Relaxed crystal structures

RbTbMo2O8 (C2/c), relaxed in HSE06:
{"group": "C2/c", "cell": {"a": 10.705, "b": 10.333, "c": 7.814, "beta": 131.29}, "sites": [["Rb", "4e", 0, 0.1914, 0.25], ["Tb", "4e", 0, 0.7703, 0.25], ["Mo", "8f", 0.1931, 0.4975, 0.2378], ["O", "8f", 0.0246, 0.3938, 0.9686], ["O", "8f", 0.1331, 0.0755, 0.7023], ["O", "8f", 0.187, 0.4198, 0.427], ["O", "8f", 0.23, 0.1545, 0.1271]]}

TlSmW2O8 (C2/c), relaxed in HSE06:
{"group": "C2/c", "cell": {"a": 10.826, "b": 10.61, "c": 7.631, "beta": 130.83}, "sites": [["Tl", "4e", 0, 0.2047, 0.25], ["Sm", "4e", 0, 0.7735, 0.25], ["W", "8f", 0.1932, 0.4997, 0.7327], ["O", "8f", 0.0234, 0.3946, 0.9716], ["O", "8f", 0.1344, 0.0795, 0.6945], ["O", "8f", 0.1875, 0.429, 0.4375], ["O", "8f", 0.2287, 0.1542, 0.1314]]}

KPrMo2O8 (C2/c), relaxed in HSE06:
{"group": "C2/c", "cell": {"a": 11.005, "b": 10.183, "c": 8.745, "beta": 133.65}, "sites": [["K", "4e", 0, 0.178, 0.25], ["Pr", "4e", 0, 0.7732, 0.25], ["Mo", "8f", 0.188, 0.4949, 0.2349], ["O", "8f", 0.0274, 0.3993, 0.9649], ["O", "8f", 0.1377, 0.0499, 0.725], ["O", "8f", 0.1894, 0.3928, 0.3905], ["O", "8f", 0.2404, 0.1502, 0.1229]]}

KPrMo2O8 (C2/c), relaxed in HSEsol:
{"group": "C2/c", "cell": {"a": 10.753, "b": 10.356, "c": 8.04, "beta": 131.91}, "sites": [["K", "4e", 0, 0.1895, 0.25], ["Pr", "4e", 0, 0.7726, 0.25], ["Mo", "8f", 0.1897, 0.4955, 0.24], ["O", "8f", 0.0272, 0.3968, 0.9733], ["O", "8f", 0.1327, 0.0636, 0.7022], ["O", "8f", 0.1875, 0.411, 0.4214], ["O", "8f", 0.2397, 0.1536, 0.1307]]}

KBiW2O8 (C2/c), relaxed in HSE06:
{"group": "C2/c", "cell": {"a": 10.893, "b": 10.671, "c": 7.642, "beta": 131.41}, "sites": [["K", "4e", 0, 0.2076, 0.25], ["Bi", "4e", 0, 0.7791, 0.25], ["W", "8f", 0.1937, 0.5013, 0.7332], ["O", "8f", 0.019, 0.3947, 0.9715], ["O", "8f", 0.1351, 0.0853, 0.6915], ["O", "8f", 0.1901, 0.4321, 0.4416], ["O", "8f", 0.2195, 0.151, 0.1322]]}
